Relaxed structures: R-3m LiPb(10-11) on P63/mmc Ti2AlN(0001)

3 cells of LiPb(10-11) on 5 of Ti2AlN(0001), with [10-1-2] along [1-100]; the film is strained by +3.3% and −0.3% in the plane and −1.5% along its normal. The learned potential PET-MAD placed the film on the substrate, for up to three pairs of terminations. DFT then relaxed up to 6 Å on each side of the interface, with the rest of the substrate held and the rest of the film rigid, and the same atoms of each slab alone.

The interface (10 Al, 12 Li, 10 N, 12 Pb and 20 Ti atoms), relaxed in r2SCAN+rVV10:
64
Lattice="0 5.1531 0 -7.4378 -2.5765 0 0 0 40.32" pbc="T T F"
Al -7.437 -0.862 7.433
Al -4.462 -0.862 7.433
Al -5.949 1.715 7.433
Al -2.974 1.715 7.433
Al -1.486 4.291 7.433
Ti -5.95 -1.719 9.661
Ti -4.463 0.858 9.661
Ti -1.488 0.858 9.661
Ti -2.975 3.434 9.661
Ti 0 3.434 9.661
N -5.951 0.001 10.833
N -2.976 0.001 10.833
N -0.001 0.001 10.833
N -4.464 2.577 10.833
N -1.489 2.577 10.833
Ti -4.464 -0.859 11.994
Ti -5.951 1.718 11.994
Ti -2.976 1.718 11.994
Ti -0.001 1.718 11.994
Ti -1.488 4.294 11.994
Al -5.95 -1.718 14.2
Al -4.463 0.859 14.2
Al -1.488 0.859 14.2
Al -2.975 3.435 14.2
Al 0 3.435 14.2
Ti -4.459 -0.871 16.439
Ti -5.947 1.715 16.428
Ti -2.978 1.72 16.443
Ti -0.01 1.713 16.429
Ti -1.497 4.283 16.442
N -5.945 -0.025 17.576
N -2.978 0.011 17.615
N -4.461 2.587 17.622
N -1.496 2.586 17.62
N -0.011 5.128 17.579
Ti -5.978 -1.743 18.741
Ti -7.409 0.831 18.741
Ti -4.473 0.86 18.724
Ti -1.477 0.862 18.727
Ti -2.973 3.455 18.784
Pb -5.447 -0.368 21.142
Pb -2.994 1.84 21.144
Pb -0.519 4.786 21.142
Li -5.464 2.171 22.854
Li -0.523 2.17 22.852
Li -2.989 -0.607 22.957
Pb -5.475 -0.448 24.765
Pb -2.996 2.06 24.776
Pb -0.508 4.701 24.762
Li -2.992 -0.473 26.512
Li -5.471 2.104 26.512
Li -0.513 2.104 26.512
Pb -5.471 -0.466 28.246
Pb -2.992 2.111 28.246
Pb -0.513 4.688 28.246
Li -2.989 -0.458 29.928
Li -5.468 2.119 29.928
Li -0.509 2.119 29.928
Pb -5.472 -0.455 31.643
Pb -2.992 2.122 31.643
Pb -0.513 4.699 31.643
Li -2.992 -0.455 33.075
Li -5.471 2.122 33.075
Li -0.513 2.122 33.075

The strained slab of R-3m LiPb(10-11) alone (12 Li and 12 Pb atoms), relaxed in r2SCAN+rVV10:
24
Lattice="0 5.1531 0 -7.4378 -2.5765 0 0 0 25.6" pbc="T T F"
Pb -5.472 -0.479 6.959
Pb -2.995 2.097 6.959
Pb -0.518 4.672 6.959
Li -2.994 -0.48 8.688
Li -5.473 2.096 8.68
Li -0.517 2.095 8.68
Pb -5.474 -0.483 10.31
Pb -2.994 2.094 10.312
Pb -0.513 4.668 10.31
Li -2.995 -0.491 12.05
Li -5.474 2.086 12.05
Li -0.515 2.086 12.05
Pb -5.474 -0.484 13.784
Pb -2.995 2.093 13.784
Pb -0.515 4.669 13.784
Li -2.991 -0.476 15.466
Li -5.47 2.1 15.466
Li -0.512 2.1 15.466
Pb -5.474 -0.473 17.181
Pb -2.995 2.104 17.181
Pb -0.515 4.68 17.181
Li -2.994 -0.473 18.613
Li -5.474 2.103 18.613
Li -0.515 2.103 18.613

The interface (10 Al, 12 Li, 10 N, 12 Pb and 20 Ti atoms), relaxed in r2SCAN+rVV10:
64
Lattice="0 5.1531 0 -7.4378 -2.5765 0 0 0 38.4" pbc="T T F"
Al -7.437 -0.862 6.588
Al -4.462 -0.862 6.588
Al -5.949 1.715 6.588
Al -2.974 1.715 6.588
Al -1.486 4.291 6.588
Ti -5.95 -1.719 8.815
Ti -4.463 0.858 8.815
Ti -1.488 0.858 8.815
Ti -2.975 3.434 8.815
Ti 0 3.434 8.815
N -5.951 0.001 9.987
N -2.976 0.001 9.987
N -0.001 0.001 9.987
N -4.464 2.577 9.987
N -1.489 2.577 9.987
Ti -4.464 -0.859 11.148
Ti -5.951 1.718 11.148
Ti -2.976 1.718 11.148
Ti -0.001 1.718 11.148
Ti -1.488 4.294 11.148
Al -5.95 -1.718 13.354
Al -4.463 0.859 13.354
Al -1.488 0.859 13.354
Al -2.975 3.435 13.354
Al 0 3.435 13.354
Ti -4.455 -0.863 15.592
Ti -5.948 1.723 15.581
Ti -2.974 1.717 15.598
Ti -0.005 1.716 15.583
Ti -1.493 4.293 15.593
N -5.948 -0.013 16.731
N -7.434 -2.57 16.755
N -2.977 0.014 16.779
N -4.466 2.576 16.771
N -1.49 2.596 16.773
Ti -5.954 -1.699 17.896
Ti -7.404 0.867 17.861
Ti -4.497 0.856 17.888
Ti -1.475 0.878 17.885
Ti -2.985 3.449 17.914
Pb -3.143 1.702 20.337
Li -0.064 1.786 20.307
Pb -1.264 4.328 20.291
Li -4.362 -0.872 20.491
Li -5.924 1.638 20.531
Pb -6.154 -1.241 22.608
Li -1.751 0.687 22.812
Li -0.353 3.469 22.846
Li -4.265 2.011 23.137
Pb -4.52 -0.163 25.164
Pb -7 2.414 25.164
Pb -2.041 2.414 25.164
Li -7 -0.156 26.898
Li -2.041 -0.156 26.898
Li -4.52 2.421 26.898
Pb -4.518 -0.149 28.634
Pb -6.998 2.427 28.634
Pb -2.039 2.427 28.634
Li -7 -0.15 30.227
Li -2.042 -0.15 30.227
Li -4.521 2.426 30.227
Pb -4.527 -0.149 31.933
Pb -7.006 2.427 31.933
Pb -2.048 2.427 31.933

The strained slab of R-3m LiPb(10-11) alone (12 Li and 12 Pb atoms), relaxed in r2SCAN+rVV10:
24
Lattice="0 5.1531 0 -7.4378 -2.5765 0 0 0 25.6" pbc="T T F"
Li -7.025 0.022 6.931
Li -2.067 0.022 6.931
Li -4.546 2.599 6.931
Pb -4.546 0.023 8.398
Pb -7.025 2.599 8.398
Pb -2.066 2.599 8.398
Li -7.025 0.022 10.12
Li -2.066 0.022 10.12
Li -4.545 2.598 10.12
Pb -4.547 0.021 11.827
Pb -7.026 2.598 11.827
Pb -2.067 2.598 11.827
Li -7.026 0.028 13.56
Li -2.067 0.028 13.56
Li -4.547 2.605 13.56
Pb -4.545 0.035 15.297
Pb -7.024 2.611 15.297
Pb -2.065 2.611 15.297
Li -7.027 0.034 16.889
Li -2.068 0.034 16.889
Li -4.547 2.611 16.889
Pb -4.553 0.035 18.596
Pb -7.033 2.611 18.596
Pb -2.074 2.611 18.596
